Relaxed crystal structures

CaHf2O5 (Cmcm), relaxed in PBE:
{"group": "Cmcm", "cell": {"a": 3.988, "b": 10.787, "c": 11.014}, "sites": [["Ca", "4c", 0, 0.1916, 0.25], ["Hf", "8f", 0, 0.133, 0.5648], ["O", "4c", 0, 0.8023, 0.25], ["O", "8f", 0, 0.0462, 0.1059], ["O", "8f", 0, 0.3079, 0.0581]]}
